Relaxed structures from a DFT study of interstitial O in HfO2 (Pca21)

They can include metastable forms, forms that only their symmetry keeps from distorting, and reference structures, such as a clean host or a free molecule. Many lattices were held, and may come from another functional. Learned potentials proposed many of the starting structures, and made any amorphous part.

A supercell with the defect (48 Hf and 97 O atoms, charge +1, net moment 1 μB), relaxed in HSE06:
145
Lattice="-5.2461 -10.0602 5.0588 -5.2461 5.0301 -10.1176 5.2461 -5.0301 -10.1176" pbc="T T T"
Hf -0.177 -1.209 -17.665
O -1.348 -4.774 -16.439
O -1.412 0.183 -16.432
O -0.685 -2.146 -15.848
O -3.38 -7.844 -15.226
Hf 0.236 -3.827 -15.175
Hf -2.455 -1.167 -15.154
Hf -2.341 -5.976 -15.047
O -3.828 -5.186 -13.862
O -1.178 -4.77 -13.875
O -3.847 -0.18 -13.91
O -1.216 0.198 -13.906
O -4.541 -2.844 -13.355
O 0.731 -2.84 -13.357
O -1.918 -7.133 -13.269
O -1.926 -2.142 -13.33
O -4.623 -7.967 -13.243
Hf -2.82 -8.875 -12.628
Hf -5.419 -6.208 -12.624
Hf -0.151 -6.214 -12.597
Hf 2.451 -3.852 -12.636
Hf -2.803 -3.807 -12.582
Hf -0.17 -1.16 -12.639
Hf -2.807 1.185 -12.64
O -4.013 -10.261 -11.384
O -1.403 -9.861 -11.392
O -4.041 -5.208 -11.359
O 1.211 -5.214 -11.364
O 3.793 -4.873 -11.351
O -1.409 -4.834 -11.363
O -4.027 -0.173 -11.375
O -1.405 0.216 -11.374
O -5.947 -2.175 -10.877
O -3.318 -7.901 -10.81
O -5.952 -7.214 -10.827
O -0.681 -7.192 -10.793
O 1.934 -2.864 -10.824
O -3.331 -2.847 -10.806
O -0.703 -2.161 -10.832
O -3.359 2.22 -10.848
Hf -2.434 -11.222 -10.113
Hf -5.07 -8.904 -10.118
Hf 0.173 -8.905 -10.113
Hf -2.45 -6.204 -10.102
Hf 2.749 -6.247 -10.094
Hf 0.164 -3.851 -10.103
Hf -5.072 -3.841 -10.112
Hf -2.44 -1.151 -10.108
Hf -5.082 1.172 -10.101
O -3.831 -10.25 -8.857
O -1.205 -9.884 -8.857
O -6.447 -4.904 -8.918
O -3.84 -0.189 -8.851
O -1.216 0.196 -8.851
O -3.836 -5.221 -8.845
O 1.382 -5.235 -8.843
O 3.958 -4.897 -8.81
O -1.222 -4.84 -8.843
O -6.467 0.157 -8.846
O -7.087 -2.255 -8.413
O -1.888 -12.237 -8.305
O -4.545 -7.904 -8.3
O 0.711 -7.903 -8.303
O -7.18 -7.19 -8.302
O -1.923 -7.205 -8.296
O 3.327 -7.229 -8.29
O -4.537 -2.87 -8.286
O 0.7 -2.866 -8.301
O -1.921 -2.166 -8.308
O -4.55 2.141 -8.274
Hf -7.995 -3.998 -7.827
Hf -0.155 -11.249 -7.595
Hf -2.792 -8.899 -7.58
Hf 2.438 -8.897 -7.577
Hf -5.404 -6.229 -7.585
Hf -0.184 -6.214 -7.584
Hf -2.793 -3.86 -7.581
Hf 2.42 -3.876 -7.572
Hf -5.409 -1.178 -7.577
Hf -0.179 -1.179 -7.589
Hf -2.784 1.174 -7.592
O -9.292 -5.043 -6.363
O -6.687 -4.796 -6.376
O -4.028 -10.246 -6.328
O 1.225 -10.23 -6.291
O -1.399 -9.904 -6.332
O -4.042 -5.214 -6.325
O 1.203 -5.234 -6.316
O -1.414 -4.851 -6.318
O -8.256 -2.495 -6.33
O -4 -0.194 -6.324
O -1.402 0.189 -6.322
O -0.631 -12.277 -5.779
O -3.334 -7.892 -5.783
O 1.933 -7.898 -5.752
O -5.957 -7.169 -5.768
O -0.714 -7.211 -5.778
O -3.327 -2.864 -5.761
O 1.902 -2.892 -5.779
O -0.71 -2.173 -5.777
O -3.304 2.174 -5.779
O -5.935 -2.114 -5.708
Hf -2.443 -11.236 -5.05
Hf -5.073 -8.877 -5.059
Hf -7.707 -6.17 -5.069
Hf -2.461 -6.207 -5.056
Hf -5.07 -3.843 -5.06
Hf 0 -14.024 -4.973
Hf 0.168 -8.872 -5.04
Hf 0.151 -3.867 -5.05
Hf -2.446 -1.174 -5.046
O -3.834 -10.249 -3.818
O -1.206 -9.89 -3.803
O -9.142 -5.251 -3.808
O -3.864 -5.22 -3.805
O -6.499 -4.805 -3.819
O -1.238 -4.841 -3.795
O -3.83 -0.182 -3.785
O -1.209 0.189 -3.778
O -1.921 -12.254 -3.257
O -7.178 -7.18 -3.27
O -1.922 -7.199 -3.257
O -4.547 -7.889 -3.246
O -4.545 -2.866 -3.234
O 0.681 -2.872 -3.233
O -1.921 -2.167 -3.226
Hf -2.796 -8.892 -2.537
Hf -5.434 -6.195 -2.546
Hf -0.177 -6.189 -2.528
Hf -2.804 -3.873 -2.533
Hf -0.186 -1.185 -2.511
O -4.031 -10.259 -1.3
O -1.413 -9.891 -1.29
O -4.029 -5.237 -1.273
O -1.403 -4.831 -1.261
O -3.319 -7.927 -0.712
O -5.952 -7.199 -0.743
O -3.33 -2.887 -0.721
O -0.697 -2.145 -0.681
Hf -2.446 -11.287 -0.054
Hf -5.093 -8.895 -0.033
Hf -2.44 -6.222 -0.008
O -3.872 -10.337 1.191
O -3.833 -5.245 1.274
O -4.506 -7.908 1.762
